Relaxed point defects in Ba3InScO5Cu2Te2 (I4mm)

Each is one defect in a periodic cell, named by the atoms that it adds and removes. Nearby atoms may have rearranged, and its site needn't be the most stable one. Unless it was free, the lattice is the bulk crystal's, which may come from another functional.

Sc in place of one Cu atom (Ba15Cu9In5O25Sc6Te10, charge +2), loosely relaxed in r2SCAN:
70
Lattice="8.5339 4.267 0 4.267 -8.5339 0 2.1335 2.1335 -14.5574" pbc="T T T"
In 6.398 -6.399 -12.578
In 6.407 -2.131 -12.573
In 6.396 2.127 -12.567
In 10.678 2.139 -12.562
In 10.669 -2.135 -12.546
O 6.402 -4.266 -12.291
O 10.667 -4.274 -12.316
O 4.281 -2.131 -12.291
O 8.533 -2.133 -12.289
O 12.807 -2.136 -12.297
O 6.407 -0.001 -12.301
O 10.679 0.004 -12.312
O 4.259 2.134 -12.3
O 8.537 2.133 -12.346
O 10.669 4.271 -12.308
Ba 8.547 -4.273 -10.672
Ba 4.273 0.002 -10.672
Ba 8.548 0.019 -10.663
Ba 12.798 0.004 -10.67
Ba 8.527 4.248 -10.663
Te 10.672 -2.132 -8.885
Te 6.411 2.13 -8.868
Te 10.67 2.129 -8.881
Te 6.403 -6.527 -8.805
Te 6.419 -2.014 -8.811
Cu 10.813 -4.261 -7.384
Cu 10.475 0.006 -7.382
Sc 6.391 -4.267 -7.292
Cu 12.743 -2.196 -7.284
Cu 4.23 -2.077 -7.29
Cu 8.615 -2.066 -7.278
Cu 4.327 2.093 -7.288
Cu 8.543 2.129 -7.278
Cu 2.128 -0.198 -7.19
Cu 6.384 0.172 -7.183
Te 4.14 -4.261 -5.783
Te 8.644 -4.265 -5.775
Te 4.259 0.002 -5.71
Te 8.521 0.006 -5.712
Te 8.525 4.262 -5.722
Ba 6.398 -6.411 -3.898
Ba 2.114 -2.123 -3.912
Ba 6.4 -2.122 -3.89
Ba 10.663 -2.133 -3.901
Ba 6.41 2.12 -3.899
O 4.265 -6.394 -2.307
O 6.403 -4.268 -2.306
O 10.659 -4.267 -2.287
O 4.262 -2.136 -2.304
O 8.535 -2.14 -2.288
O 2.127 0.002 -2.287
O 6.403 -0.004 -2.262
O 10.674 -0.001 -2.295
O 4.263 2.134 -2.288
O 8.534 2.132 -2.275
Sc 4.268 -4.264 -2.012
Sc 8.534 -4.27 -1.993
Sc 4.262 -0.004 -2.016
Sc 8.544 -0.005 -2.01
Sc 8.523 4.271 -2.022
Ba 6.404 -6.408 -0.061
O 4.277 -4.27 -0.082
O 8.528 -4.265 -0.062
O 12.804 -4.249 -0.088
Ba 2.128 -2.131 -0.077
Ba 10.663 -2.133 -0.057
O 4.242 -0.008 -0.082
O 8.57 -0.007 -0.076
Ba 6.398 2.121 -0.053
Ba 6.407 -2.123 -0.043

In in place of one O atom (Ba15Cu10In6O24Sc5Te10, charge +1), loosely relaxed in r2SCAN:
70
Lattice="8.5339 4.267 0 4.267 -8.5339 0 2.1335 2.1335 -14.5574" pbc="T T T"
In 5.981 -1.741 -12.879
In 10.671 -2.289 -12.551
In 6.415 2.129 -12.639
In 10.58 2.081 -12.602
In 6.402 -6.491 -12.497
O 10.556 -0.137 -12.416
O 4.322 2.182 -12.381
O 12.779 -2.092 -12.302
O 8.535 2.02 -12.319
O 10.652 4.243 -12.281
O 6.627 4.162 -12.174
O 4.043 -2.206 -12.135
O 6.377 0.101 -12.098
In 6.958 -3.864 -11.945
O 8.692 -2.589 -11.878
Ba 8.555 -0.187 -10.628
Ba 12.616 -0.122 -10.493
Ba 4.24 -0.023 -10.506
Ba 8.639 4.174 -10.53
Ba 9.072 -4.534 -10.041
Te 6.472 -2.379 -8.958
Te 6.481 -6.46 -8.748
Te 10.719 2.065 -8.714
Te 6.648 1.804 -8.609
Te 10.82 -2.232 -8.539
Cu 4.442 -2.147 -7.282
Cu 8.494 -2.009 -7.282
Cu 6.297 -4.335 -7.203
Cu 6.373 -0.404 -7.191
Cu 2.021 -0.021 -7.198
Cu 10.593 -0.039 -7.171
Cu 4.422 2.171 -7.184
Cu 10.732 -4.575 -7.121
Cu 13.031 -2.07 -7.095
Cu 8.708 2.301 -7.091
Te 4.24 0.003 -5.755
Te 8.508 -4.211 -5.749
Te 8.475 0.043 -5.675
Te 4.221 -4.201 -5.643
Te 8.493 4.356 -5.571
Ba 6.377 -6.349 -4.011
Ba 2.071 -2.062 -4.034
Ba 6.412 -2.106 -4.016
Ba 10.611 -2.084 -3.964
Ba 6.366 2.175 -3.97
O 4.244 -2.029 -2.572
O 10.609 0.077 -2.392
O 4.22 2.151 -2.355
O 6.365 -4.23 -2.289
O 10.611 -4.221 -2.265
O 6.397 0.028 -2.316
O 2.081 0.067 -2.257
O 8.486 2.205 -2.261
O 4.216 -6.309 -2.208
O 8.513 -2.122 -2.212
Sc 8.484 -4.267 -2.051
Sc 4.191 -4.141 -2.15
Sc 4.282 -0.001 -2.142
Sc 8.519 0.051 -2.071
Sc 8.445 4.359 -2.035
Ba 6.498 -6.476 -0.327
O 4.095 -3.555 -0.307
Ba 1.941 -1.936 -0.283
Ba 6.417 -2.054 -0.195
O 4.297 0.009 -0.179
O 8.47 -4.407 -0.093
O 12.715 -4.195 -0.063
Ba 10.478 -2.236 -0.107
O 8.532 0.055 -0.125
Ba 6.397 2.125 -0.085

In in place of one O atom (Ba15Cu10In6O24Sc5Te10, charge +3), loosely relaxed in r2SCAN:
70
Lattice="8.5339 4.267 0 4.267 -8.5339 0 2.1335 2.1335 -14.5574" pbc="T T T"
In 10.589 -2.2 -12.576
In 6.179 -1.709 -12.632
In 1.995 1.841 -12.643
In 10.606 2.101 -12.601
In 6.339 2.326 -12.597
O 10.523 -0.074 -12.364
O 4.211 -2.297 -12.334
O 8.33 -2.309 -12.285
O 12.76 -2.108 -12.305
O 8.482 2.214 -12.329
In 7.263 -4.168 -12.213
O 6.24 0.269 -12.162
O 4.104 2.515 -12.203
O 10.751 4.158 -12.114
O 10.542 -4.204 -11.941
Ba 12.662 -0.029 -10.572
Ba 8.519 0.069 -10.599
Ba 8.507 4.266 -10.491
Ba 4.233 0.145 -10.43
Ba 8.941 -4.35 -9.731
Te 6.4 -2.152 -9.057
Te 6.339 -6.297 -8.791
Te 10.726 2.217 -8.809
Te 10.697 -1.946 -8.601
Te 6.585 2.002 -8.497
Cu 4.405 -2.256 -7.351
Cu 8.32 -2.082 -7.257
Cu 2.098 0.125 -7.261
Cu 10.884 -4.166 -7.167
Cu 6.373 -4.063 -7.249
Cu 12.842 -2.277 -7.164
Cu 6.393 -0.289 -7.192
Cu 10.679 0.237 -7.153
Cu 4.182 1.948 -7.204
Cu 8.807 2.128 -7.096
Te 8.578 -4.295 -5.86
Te 4.294 -4.31 -5.722
Te 4.254 -0.145 -5.749
Te 8.532 -0.058 -5.671
Te 8.605 4.22 -5.586
Ba 6.445 -6.409 -4.09
Ba 6.38 2.088 -4.058
Ba 2.145 -2.198 -4.01
Ba 6.422 -2.182 -3.987
Ba 10.674 -2.154 -3.997
O 4.266 2.106 -2.364
O 4.278 -6.414 -2.275
O 6.408 -4.299 -2.312
O 10.655 -4.296 -2.313
O 4.266 -2.149 -2.29
O 2.131 -0.029 -2.326
O 6.388 -0.031 -2.277
O 10.665 -0.021 -2.279
O 8.522 2.108 -2.323
O 8.536 -2.166 -2.232
Sc 4.258 -4.279 -2.057
Sc 8.552 -4.276 -2.062
Sc 4.271 -0.05 -2.095
Sc 8.525 -0.018 -2.084
Sc 8.5 4.247 -2.104
Ba 6.497 -6.435 -0.546
Ba 2.061 -2.125 -0.32
Ba 6.377 2.064 -0.28
Ba 6.432 -2.112 -0.191
Ba 10.575 -2.126 -0.155
O 8.494 -4.406 -0.099
O 4.238 -4.184 -0.093
O 8.516 0.027 -0.123
O 4.195 0.097 -0.118
O 8.538 4.161 -0.127

In in place of one O atom (Ba15Cu10In6O24Sc5Te10, charge -1), relaxed in r2SCAN:
70
Lattice="8.5339 4.267 0 4.267 -8.5339 0 2.1335 2.1335 -14.5574" pbc="T T T"
In 6.373 -1.897 -12.73
In 2.162 1.904 -12.75
In 10.681 -2.12 -12.581
In 6.439 2.134 -12.603
In 10.642 2.137 -12.611
O 10.834 -4.274 -12.424
O 10.504 0.022 -12.399
O 8.539 2.138 -12.322
O 8.631 -2.297 -12.229
O 4.144 -2.179 -12.195
O 12.717 -1.95 -12.172
O 4.395 2.198 -12.231
O 10.62 4.211 -12.158
O 6.451 0.064 -12.135
In 6.371 -4.27 -11.826
Ba 4.259 0.007 -10.584
Ba 8.551 -0.037 -10.59
Ba 8.522 4.315 -10.596
Ba 8.928 -4.282 -10.297
Ba 12.381 0.032 -10.257
Te 6.411 -6.315 -8.87
Te 6.377 -2.205 -8.874
Te 6.454 1.991 -8.65
Te 10.595 2.291 -8.613
Te 10.653 -2.143 -8.447
Cu 6.425 -4.257 -7.256
Cu 4.343 -2.152 -7.218
Cu 12.998 -2.192 -7.173
Cu 8.304 -2.121 -7.162
Cu 6.392 -0.266 -7.189
Cu 2.125 0.268 -7.18
Cu 4.182 2.142 -7.222
Cu 10.705 -4.462 -7.105
Cu 10.621 0.165 -7.113
Cu 8.503 2.111 -7.086
Te 4.301 -4.29 -5.681
Te 8.523 -4.278 -5.656
Te 4.264 0.009 -5.674
Te 8.514 -0.026 -5.602
Te 8.548 4.272 -5.588
Ba 2.154 -2.148 -4.072
Ba 6.407 -2.138 -3.989
Ba 10.683 -2.122 -3.964
Ba 6.375 2.121 -3.995
Ba 6.401 -6.409 -3.924
O 4.258 -2.099 -2.489
O 8.556 2.088 -2.499
O 10.653 -4.266 -2.352
O 6.423 -4.263 -2.322
O 8.549 -2.126 -2.289
O 2.125 -0.025 -2.29
O 6.402 -0.002 -2.286
O 10.692 0.01 -2.297
O 4.262 2.123 -2.266
O 4.272 -6.401 -2.137
Sc 8.543 -4.263 -2.082
Sc 4.296 -4.224 -2.092
Sc 4.268 -0.036 -2.1
Sc 8.543 0.028 -2.115
Sc 8.515 4.216 -2.11
Ba 2.134 -2.13 -0.305
O 4.348 -3.754 -0.231
O 8.557 0.075 -0.157
O 8.438 3.753 -0.246
Ba 6.543 -6.372 -0.07
O 8.562 -4.254 -0.134
Ba 10.554 -2.151 -0.126
Ba 6.48 -2.067 -0.13
O 4.27 -0.091 -0.148
Ba 6.331 2.058 -0.141

In in place of one O atom (Ba15Cu10In6O24Sc5Te10, charge -3), loosely relaxed in r2SCAN:
70
Lattice="8.5339 4.267 0 4.267 -8.5339 0 2.1335 2.1335 -14.5574" pbc="T T T"
Ba 8.768 -4.169 -14.545
Ba 12.632 0.011 -14.536
O 8.498 -2.192 -12.754
In 2.395 1.998 -12.815
In 6.32 -2.061 -12.731
O 10.449 0.15 -12.662
O 6.585 4.16 -12.685
In 6.54 2.045 -12.625
In 10.568 2.235 -12.637
In 10.686 -2.07 -12.383
O 12.983 -1.577 -12.353
O 4.042 -2.095 -12.155
O 6.486 -0.05 -12.2
O 4.53 2.058 -12.192
O 10.528 4.324 -12.23
O 8.546 2.169 -12.001
In 6.171 -4.376 -11.626
Ba 8.554 -0.126 -10.666
Ba 8.461 4.488 -10.67
Ba 4.243 -0.023 -10.601
Ba 9.001 -4.178 -10.499
Ba 12.106 0.005 -10.292
Te 6.412 -6.283 -8.843
Te 6.316 -2.207 -8.842
Te 6.415 2.015 -8.734
Te 10.5 2.369 -8.576
Te 10.605 -2.176 -8.188
Cu 4.218 2.101 -7.251
Cu 6.456 -4.243 -7.197
Cu 4.223 -2.176 -7.221
Cu 6.453 -0.212 -7.187
Cu 10.718 -4.555 -7.062
Cu 8.194 -2.164 -7.08
Cu 13.057 -2.174 -7.095
Cu 10.662 0.248 -7.079
Cu 2.171 0.355 -7.091
Cu 8.378 2.132 -7.073
Te 4.329 -4.288 -5.613
Te 8.529 -4.327 -5.6
Te 4.311 -0.022 -5.638
Te 8.527 -0.015 -5.572
Te 8.573 4.25 -5.526
Ba 2.172 -2.147 -4.075
Ba 10.667 -2.149 -3.986
Ba 6.378 2.114 -3.978
Ba 6.435 -6.435 -3.877
Ba 6.439 -2.166 -3.945
O 4.275 -2.148 -2.471
O 8.561 2.097 -2.512
O 10.674 -4.291 -2.351
O 6.414 -0.009 -2.361
O 10.661 0.008 -2.395
O 4.274 -6.425 -2.272
O 8.553 -2.141 -2.266
O 2.171 -0.058 -2.309
O 6.433 -4.288 -2.219
O 4.294 2.103 -2.212
Sc 4.253 -4.287 -2.125
Sc 4.313 -0.072 -2.081
Sc 8.527 0.03 -2.121
Sc 8.547 4.226 -2.147
Sc 8.585 -4.263 -2.011
O 4.115 -3.956 -0.254
Ba 2.159 -2.162 -0.307
O 8.523 3.808 -0.277
O 4.389 -0.262 -0.16
O 8.526 0.22 -0.186
O 8.689 -4.257 -0.078
Ba 6.454 -2.273 -0.076
Ba 6.355 2.161 -0.141

In in place of one O atom (Ba15Cu10In6O24Sc5Te10, charge +2, atomic moments summing to 0.8 μB), loosely relaxed in r2SCAN:
70
Lattice="8.5339 4.267 0 4.267 -8.5339 0 2.1335 2.1335 -14.5574" pbc="T T T"
In 1.963 1.897 -12.664
In 10.594 -2.216 -12.603
In 6.16 -1.778 -12.583
In 10.566 2.112 -12.614
In 6.351 2.314 -12.579
O 4.121 -2.244 -12.38
O 10.496 -0.066 -12.392
O 8.455 -2.384 -12.339
O 12.702 -2.091 -12.328
O 8.479 2.178 -12.299
In 7.232 -4.188 -12.226
O 6.241 0.228 -12.239
O 10.714 4.198 -12.183
O 4.213 2.533 -12.135
O 10.671 -4.219 -11.933
Ba 8.503 0.033 -10.617
Ba 12.671 0.001 -10.615
Ba 4.209 0.152 -10.489
Ba 8.564 4.286 -10.487
Ba 8.973 -4.319 -9.793
Te 6.391 -2.142 -8.991
Te 6.388 -6.268 -8.774
Te 10.74 2.212 -8.813
Te 10.725 -1.921 -8.595
Te 6.594 2.012 -8.517
Cu 4.396 -2.262 -7.28
Cu 2.105 0.132 -7.278
Cu 10.883 -4.15 -7.181
Cu 6.377 -4.061 -7.196
Cu 12.892 -2.246 -7.172
Cu 8.325 -2.087 -7.224
Cu 6.391 -0.273 -7.173
Cu 4.239 1.977 -7.188
Cu 10.668 0.252 -7.138
Cu 8.815 2.133 -7.1
Te 8.579 -4.285 -5.813
Te 4.282 -4.309 -5.676
Te 4.242 -0.125 -5.727
Te 8.527 -0.044 -5.647
Te 8.601 4.227 -5.602
Ba 6.435 -6.412 -4.084
Ba 6.374 2.09 -4.055
Ba 2.141 -2.188 -3.99
Ba 6.402 -2.185 -3.969
Ba 10.677 -2.155 -3.98
O 4.254 2.102 -2.371
O 8.513 2.09 -2.369
O 4.278 -6.426 -2.254
O 6.398 -4.307 -2.303
O 10.651 -4.301 -2.337
O 4.259 -2.153 -2.281
O 2.13 -0.027 -2.322
O 6.376 -0.031 -2.299
O 10.655 -0.027 -2.267
O 8.53 -2.169 -2.248
Sc 8.55 -4.279 -2.084
Sc 4.268 -0.054 -2.085
Sc 8.505 -0.02 -2.095
Sc 8.503 4.225 -2.12
Sc 4.245 -4.285 -2.041
Ba 6.502 -6.426 -0.527
Ba 2.051 -2.149 -0.267
Ba 6.374 2.077 -0.262
Ba 6.397 -2.133 -0.154
Ba 10.538 -2.124 -0.153
O 8.514 4.04 -0.17
O 8.518 -4.409 -0.134
O 4.225 -4.164 -0.086
O 8.467 0.029 -0.141
O 4.21 0.108 -0.114

In in place of one Te atom (Ba15Cu10In6O25Sc5Te9, charge +1), relaxed in r2SCAN:
70
Lattice="8.5339 4.267 0 4.267 -8.5339 0 2.1335 2.1335 -14.5574" pbc="T T T"
O 2.135 2.133 -14.553
In 6.431 -2.117 -12.555
In 10.655 -2.109 -12.554
In 6.416 2.109 -12.555
In 10.641 2.119 -12.56
In 6.4 -6.399 -12.405
O 12.759 -2.115 -12.354
O 4.31 2.115 -12.356
O 10.67 -4.268 -12.328
O 6.424 -4.22 -12.345
O 4.269 -2.128 -12.342
O 10.646 4.222 -12.349
O 8.559 -2.116 -12.209
O 6.422 -0.018 -12.223
O 10.652 0.021 -12.227
O 8.515 2.114 -12.215
Ba 8.58 -4.253 -10.664
Ba 4.284 -0.045 -10.67
Ba 12.787 0.05 -10.677
Ba 8.496 4.248 -10.665
Ba 8.535 0 -10.538
In 6.395 -6.397 -9.043
Te 6.45 -2.307 -8.754
Te 10.864 -2.091 -8.745
Te 6.218 2.074 -8.738
Te 10.628 2.298 -8.742
Cu 10.659 -4.263 -7.282
Cu 4.28 -2.11 -7.27
Cu 8.634 -2.088 -7.274
Cu 6.454 -0.117 -7.284
Cu 10.623 0.075 -7.278
Cu 8.437 2.092 -7.268
Cu 6.394 -4.518 -7.207
Cu 13.09 -2.128 -7.176
Cu 2.13 0.265 -7.2
Cu 3.968 2.13 -7.2
Te 8.544 -4.256 -5.757
Te 8.526 4.245 -5.753
Te 4.255 -4.261 -5.749
Te 4.275 0.008 -5.742
Te 8.542 0.001 -5.721
Ba 6.4 -6.412 -3.893
Ba 2.129 -2.127 -3.896
Ba 6.406 -2.136 -3.943
Ba 10.679 -2.141 -3.903
Ba 6.405 2.138 -3.902
O 6.402 -4.264 -2.313
O 4.276 -2.132 -2.313
O 8.533 -2.142 -2.313
O 6.409 -0.007 -2.314
O 10.675 -0.006 -2.272
O 4.272 2.13 -2.271
O 4.27 -6.405 -2.233
O 10.674 -4.271 -2.234
O 2.135 -0.001 -2.225
O 8.54 2.134 -2.237
Sc 4.277 -4.256 -2.003
Sc 8.521 -4.266 -2.005
Sc 4.287 -0.006 -2.004
Sc 8.536 -0.018 -2.01
Sc 8.536 4.265 -1.941
O 4.333 -4.206 -0.071
O 8.475 -4.219 -0.071
Ba 6.404 -2.133 -0.083
O 8.486 -0.063 -0.076
O 4.342 -0.049 -0.071
Ba 6.389 -6.444 -0.016
Ba 10.706 -2.15 -0.016
Ba 2.098 -2.121 -0.019
Ba 6.418 2.172 -0.016

In in place of one Te atom (Ba15Cu10In6O25Sc5Te9, charge +3), relaxed in r2SCAN:
70
Lattice="8.5339 4.267 0 4.267 -8.5339 0 2.1335 2.1335 -14.5574" pbc="T T T"
In 6.402 -6.404 -12.617
In 6.402 -2.149 -12.542
In 10.685 -2.143 -12.541
In 6.389 2.132 -12.543
In 10.672 2.144 -12.549
O 10.67 -4.273 -12.259
O 8.541 -2.154 -12.304
O 4.27 -2.135 -12.268
O 6.39 -0.006 -12.306
O 10.687 -0.001 -12.315
O 8.534 2.143 -12.31
O 6.4 -4.29 -12.237
O 12.826 -2.143 -12.229
O 4.246 2.13 -12.235
O 10.671 4.284 -12.244
Ba 8.542 -0.002 -10.687
Ba 8.538 -4.279 -10.632
Ba 4.261 -0.006 -10.642
Ba 12.808 -0.002 -10.641
Ba 8.54 4.262 -10.632
Te 6.42 -2.102 -8.924
Te 10.64 -2.128 -8.915
Te 6.442 2.112 -8.902
Te 10.667 2.087 -8.908
In 6.406 -6.404 -7.958
Cu 10.659 -4.264 -7.366
Cu 4.289 -2.104 -7.358
Cu 8.493 -2.014 -7.313
Cu 10.58 -0.053 -7.29
Cu 6.482 -0.001 -7.296
Cu 8.591 2.037 -7.303
Cu 6.388 -3.875 -7.151
Cu 12.375 -2.159 -7.099
Cu 2.154 -0.395 -7.143
Cu 4.706 2.142 -7.097
Te 4.264 -4.26 -5.825
Te 8.529 -4.233 -5.825
Te 4.272 0.002 -5.805
Te 8.537 4.235 -5.816
Te 8.527 0.003 -5.697
Ba 6.41 -6.39 -3.897
Ba 2.14 -2.141 -3.894
Ba 6.4 -2.129 -3.872
Ba 10.663 -2.123 -3.889
Ba 6.392 2.132 -3.889
O 4.277 -6.393 -2.317
O 6.409 -4.267 -2.266
O 10.667 -4.262 -2.322
O 4.265 -2.136 -2.279
O 8.533 -2.13 -2.267
O 2.135 0.004 -2.313
O 6.393 0.009 -2.265
O 10.674 -0.001 -2.275
O 4.264 2.136 -2.276
O 8.536 2.138 -2.313
Sc 4.274 -4.275 -1.988
Sc 8.543 -4.264 -1.986
Sc 4.255 0.003 -1.988
Sc 8.534 0.01 -2
Sc 8.537 4.273 -2.031
Ba 6.413 -6.381 -0.052
O 4.263 -4.3 -0.055
O 8.579 -4.281 -0.053
O 12.799 -4.258 -0.104
Ba 2.152 -2.15 -0.057
Ba 10.648 -2.118 -0.058
O 4.231 0.009 -0.055
O 8.552 0.035 -0.063
Ba 6.393 2.112 -0.053
Ba 6.404 -2.132 -0.031

In in place of one Te atom (Ba15Cu10In6O25Sc5Te9, charge -1), relaxed in r2SCAN:
70
Lattice="8.5339 4.267 0 4.267 -8.5339 0 2.1335 2.1335 -14.5574" pbc="T T T"
Ba 8.493 -4.313 -14.523
Ba 12.848 -0.055 -14.533
Ba 4.22 0.036 -14.534
O 2.146 2.119 -14.507
Ba 8.572 4.308 -14.518
In 10.631 -2.128 -12.556
In 6.402 -2.098 -12.524
In 6.432 2.124 -12.536
In 10.674 2.1 -12.529
O 10.671 -4.268 -12.351
O 6.402 -4.205 -12.404
O 12.737 -2.127 -12.412
O 4.329 2.129 -12.38
O 10.662 4.203 -12.39
In 6.401 -6.402 -12.299
O 8.536 -2.12 -12.263
O 8.537 2.112 -12.288
O 4.271 -2.127 -12.247
O 6.396 0.001 -12.2
O 10.677 -0.002 -12.224
Ba 8.549 -4.279 -10.615
Ba 4.264 0.026 -10.601
Ba 8.54 -0.001 -10.562
Ba 12.806 -0.026 -10.614
Ba 8.522 4.275 -10.621
Te 6.396 -2.154 -8.85
Te 10.685 2.148 -8.853
In 6.404 -6.404 -8.845
Te 10.637 -2.141 -8.769
Te 6.438 2.142 -8.775
Cu 6.764 -4.293 -7.385
Cu 12.831 -2.488 -7.379
Cu 1.805 0.004 -7.385
Cu 4.256 2.451 -7.376
Cu 4.282 -2.107 -7.273
Cu 6.408 -0.052 -7.272
Cu 10.677 0.053 -7.272
Cu 8.605 2.159 -7.263
Cu 10.658 -4.259 -7.187
Cu 8.453 -2.146 -7.245
Te 4.387 -4.365 -5.936
Te 4.154 0.104 -5.909
Te 8.545 0.004 -5.727
Te 8.604 -4.202 -5.562
Te 8.47 4.18 -5.571
Ba 6.368 -2.115 -3.981
Ba 6.382 -6.407 -3.906
Ba 2.156 -2.139 -3.926
Ba 10.717 -2.106 -3.89
Ba 6.388 2.099 -3.87
O 6.384 -4.242 -2.312
O 4.272 -2.124 -2.334
O 8.531 -2.132 -2.319
O 6.405 -0.022 -2.271
O 10.683 0.01 -2.285
O 4.25 2.126 -2.261
O 4.279 -6.397 -2.179
O 10.675 -4.27 -2.178
O 2.132 -0.011 -2.222
O 8.542 2.123 -2.197
Sc 8.52 -4.254 -2.021
Sc 4.276 -4.244 -1.98
Sc 4.265 -0.002 -1.986
Sc 8.55 -0.021 -1.995
Sc 8.535 4.25 -1.907
O 8.448 -4.207 -0.084
O 4.288 -4.14 -0.052
Ba 6.409 -2.123 -0.073
O 4.314 -0.065 -0.062
O 8.551 -0.105 -0.061

In in place of one Te atom (Ba15Cu10In6O25Sc5Te9, charge +2, atomic moments summing to 0.5 μB), loosely relaxed in r2SCAN:
70
Lattice="8.5339 4.267 0 4.267 -8.5339 0 2.1335 2.1335 -14.5574" pbc="T T T"
In 6.402 -2.126 -12.55
In 6.404 2.137 -12.553
In 10.67 2.128 -12.555
In 6.397 -6.401 -12.526
In 10.657 -2.141 -12.549
O 6.399 -4.254 -12.307
O 10.666 -4.271 -12.257
O 4.27 -2.129 -12.275
O 8.534 -2.139 -12.27
O 12.787 -2.138 -12.317
O 6.399 0.003 -12.288
O 10.674 -0.001 -12.294
O 4.275 2.132 -12.305
O 8.535 2.138 -12.291
O 10.664 4.254 -12.308
Ba 4.251 0.004 -10.658
Ba 12.816 -0.003 -10.659
Ba 8.523 -4.285 -10.647
Ba 8.535 0.008 -10.648
Ba 8.54 4.271 -10.647
Te 6.415 -2.149 -8.862
Te 10.683 -2.127 -8.873
Te 6.364 2.111 -8.828
Te 10.67 2.135 -8.845
In 6.377 -6.403 -8.389
Cu 10.656 -4.266 -7.314
Cu 4.298 -2.106 -7.27
Cu 8.508 -2.036 -7.297
Cu 6.465 -0.003 -7.274
Cu 10.601 -0.039 -7.272
Cu 8.564 2.043 -7.274
Cu 6.382 -4.031 -7.17
Cu 2.211 -0.233 -7.179
Cu 12.475 -2.133 -7.094
Cu 4.473 2.137 -7.111
Te 4.264 -4.26 -5.778
Te 8.54 -4.226 -5.781
Te 8.561 4.235 -5.81
Te 4.299 -0.008 -5.732
Te 8.539 -0.005 -5.699
Ba 6.406 -6.402 -3.928
Ba 2.14 -2.134 -3.894
Ba 6.407 -2.134 -3.89
Ba 10.678 -2.142 -3.886
Ba 6.412 2.141 -3.894
O 4.28 -6.403 -2.284
O 6.405 -4.271 -2.294
O 10.676 -4.27 -2.273
O 4.272 -2.133 -2.287
O 8.537 -2.14 -2.28
O 2.138 0.003 -2.281
O 6.408 0.005 -2.279
O 10.68 -0.005 -2.291
O 4.27 2.135 -2.305
O 8.547 2.136 -2.275
Sc 4.275 -4.271 -1.999
Sc 8.532 -4.275 -1.998
Sc 4.272 0.009 -2.005
Sc 8.545 -0.005 -2.007
Sc 8.545 4.269 -1.984
Ba 6.393 -6.408 -0.051
O 4.278 -4.258 -0.067
O 8.517 -4.286 -0.065
Ba 6.405 -2.129 -0.062
O 0.01 0.005 -0.051
O 4.279 0.015 -0.07
O 8.552 -0.01 -0.072
Ba 2.134 -2.127 -0.036
Ba 10.67 -2.147 -0.036
Ba 6.42 2.137 -0.032

In in place of one Ba atom (Ba14Cu10In6O25Sc5Te10, charge +1), loosely relaxed in r2SCAN:
70
Lattice="8.5339 4.267 0 4.267 -8.5339 0 2.1335 2.1335 -14.5574" pbc="T T T"
In 6.413 -6.401 -12.493
In 6.394 -2.13 -12.499
In 10.667 -2.131 -12.497
In 6.399 2.142 -12.488
In 10.67 2.137 -12.508
O 4.275 -2.191 -12.29
O 12.807 -2.138 -12.307
O 6.395 0.005 -12.286
O 10.612 -0.007 -12.296
O 8.526 2.198 -12.3
O 10.729 4.277 -12.286
O 6.546 -4.271 -12.139
O 10.506 -4.253 -12.104
O 8.526 -2.283 -12.135
O 4.276 2.293 -12.097
In 8.515 -4.255 -11.062
Ba 8.556 0.023 -10.559
Ba 12.778 0 -10.553
Ba 4.248 -0.028 -10.539
Ba 8.565 4.262 -10.542
Te 6.453 -6.304 -8.872
Te 6.553 -2.23 -8.937
Te 10.629 -2.243 -8.887
Te 6.311 2.17 -8.913
Te 10.676 2.125 -8.71
Cu 12.806 -2.159 -7.355
Cu 6.424 -0.038 -7.377
Cu 10.684 -4.334 -7.265
Cu 4.488 -2.208 -7.304
Cu 8.571 -2.071 -7.256
Cu 10.664 -0.147 -7.3
Cu 2.104 0.146 -7.304
Cu 4.273 2.124 -7.266
Cu 8.378 2.181 -7.288
Cu 6.359 -4.204 -7.229
Te 8.528 -4.246 -5.76
Te 4.292 -0.041 -5.814
Te 8.515 0.039 -5.761
Te 4.24 -4.298 -5.735
Te 8.525 4.284 -5.721
Ba 6.41 -6.398 -3.976
Ba 2.132 -2.136 -3.943
Ba 6.401 -2.136 -3.938
Ba 10.652 -2.13 -3.935
Ba 6.396 2.135 -3.93
O 4.27 -6.399 -2.265
O 6.396 -4.269 -2.261
O 2.134 0.008 -2.273
O 4.26 2.135 -2.271
O 10.666 -4.262 -2.215
O 4.265 -2.129 -2.227
O 8.53 -2.134 -2.23
O 6.392 -0.002 -2.22
O 10.666 0.003 -2.234
O 8.529 2.138 -2.235
Sc 4.268 -4.272 -1.984
Sc 8.526 -4.272 -1.981
Sc 4.257 0.007 -1.973
Sc 8.531 0.004 -1.982
Sc 8.537 4.274 -1.98
Ba 6.392 -6.396 -0.15
Ba 2.136 -2.167 -0.072
Ba 6.39 -2.094 -0.054
Ba 10.629 -2.14 -0.056
Ba 6.43 2.144 -0.063
O 4.322 -8.5 -0.025
O 4.298 -4.301 -0.029
O 8.487 -4.304 -0.028
O 8.539 0.007 -0.038
O 4.216 0.051 -0.02
